Relaxed structures: Cu2HgGeTe4

In Cu2HgGeTe4, one Hg atom in 4 was replaced by Zn or Tl. All runs used one cell of 32 atoms, in which the atoms and the lattice relaxed.

Zn substituting for Hg in Cu2HgGeTe4 (I-42m), 1 in 4, relaxed in r2SCAN:
{"group": "I-4m2", "cell": {"a": 8.701, "c": 23.949}, "sites": [["Cu", "16j", 0.2464, 0.2482, 0.124], ["Ge", "4e", 0, 0, 0.2517], ["Ge", "4f", 0, 0.5, 0.5008], ["Hg", "2b", 0, 0, 0.5], ["Hg", "2c", 0, 0.5, 0.25], ["Hg", "2d", 0, 0.5, 0.75], ["Te", "8i", 0, 0.2342, 0.8183], ["Te", "8i", 0, 0.2381, 0.3204], ["Te", "8i", 0, 0.2529, 0.0651], ["Te", "8i", 0, 0.264, 0.5697], ["Zn", "2a", 0, 0, 0]]}

Zn substituting for Hg in Cu2HgGeTe4 (I-42m), 1 in 4, relaxed in PBEsol:
{"group": "I-4m2", "cell": {"a": 8.632, "c": 23.751}, "sites": [["Cu", "16j", 0.2464, 0.2483, 0.124], ["Ge", "4e", 0, 0, 0.2517], ["Ge", "4f", 0, 0.5, 0.5008], ["Hg", "2b", 0, 0, 0.5], ["Hg", "2c", 0, 0.5, 0.25], ["Hg", "2d", 0, 0.5, 0.75], ["Te", "8i", 0, 0.2363, 0.819], ["Te", "8i", 0, 0.2403, 0.3211], ["Te", "8i", 0, 0.2512, 0.0656], ["Te", "8i", 0, 0.2623, 0.5703], ["Zn", "2a", 0, 0, 0]]}

Zn substituting for Hg in Cu2HgGeTe4 (I-42m), 1 in 4, relaxed in r2SCAN+rVV10:
{"group": "I-4m2", "cell": {"a": 8.654, "c": 23.798}, "sites": [["Cu", "16j", 0.2463, 0.2482, 0.124], ["Ge", "4e", 0, 0, 0.2518], ["Ge", "4f", 0, 0.5, 0.5008], ["Hg", "2b", 0, 0, 0.5], ["Hg", "2c", 0, 0.5, 0.25], ["Hg", "2d", 0, 0.5, 0.75], ["Te", "8i", 0, 0.2345, 0.8184], ["Te", "8i", 0, 0.2386, 0.3206], ["Te", "8i", 0, 0.2526, 0.0651], ["Te", "8i", 0, 0.2637, 0.5698], ["Zn", "2a", 0, 0, 0]]}

Tl substituting for Hg in Cu2HgGeTe4 (I-42m), 1 in 4, relaxed in r2SCAN:
{"group": "I-4m2", "cell": {"a": 8.821, "c": 23.909}, "sites": [["Cu", "16j", 0.2474, 0.2494, 0.6258], ["Ge", "4e", 0, 0, 0.2492], ["Ge", "4f", 0, 0.5, 0.5002], ["Hg", "2b", 0, 0, 0.5], ["Hg", "2c", 0, 0.5, 0.25], ["Hg", "2d", 0, 0.5, 0.75], ["Te", "8i", 0, 0.2341, 0.3182], ["Te", "8i", 0, 0.2359, 0.8193], ["Te", "8i", 0, 0.2634, 0.5689], ["Te", "8i", 0, 0.2749, 0.0726], ["Tl", "2a", 0, 0, 0]]}

Tl substituting for Hg in Cu2HgGeTe4 (I-42m), 1 in 4, relaxed in PBEsol:
{"group": "I-4m2", "cell": {"a": 8.735, "c": 23.762}, "sites": [["Cu", "16j", 0.2475, 0.2498, 0.6258], ["Ge", "4e", 0, 0, 0.2496], ["Ge", "4f", 0, 0.5, 0.5005], ["Hg", "2b", 0, 0, 0.5], ["Hg", "2c", 0, 0.5, 0.25], ["Hg", "2d", 0, 0.5, 0.75], ["Te", "8i", 0, 0.2367, 0.3191], ["Te", "8i", 0, 0.2375, 0.8197], ["Te", "8i", 0, 0.2613, 0.5697], ["Te", "8i", 0, 0.2724, 0.073], ["Tl", "2a", 0, 0, 0]]}

Tl substituting for Hg in Cu2HgGeTe4 (I-42m), 1 in 4, relaxed in r2SCAN+rVV10:
{"group": "I-4m2", "cell": {"a": 8.77, "c": 23.756}, "sites": [["Cu", "16j", 0.2474, 0.2495, 0.6258], ["Ge", "4e", 0, 0, 0.2493], ["Ge", "4f", 0, 0.5, 0.5002], ["Hg", "2b", 0, 0, 0.5], ["Hg", "2c", 0, 0.5, 0.25], ["Hg", "2d", 0, 0.5, 0.75], ["Te", "8i", 0, 0.2347, 0.3184], ["Te", "8i", 0, 0.2362, 0.8194], ["Te", "8i", 0, 0.2631, 0.569], ["Te", "8i", 0, 0.2741, 0.0726], ["Tl", "2a", 0, 0, 0]]}
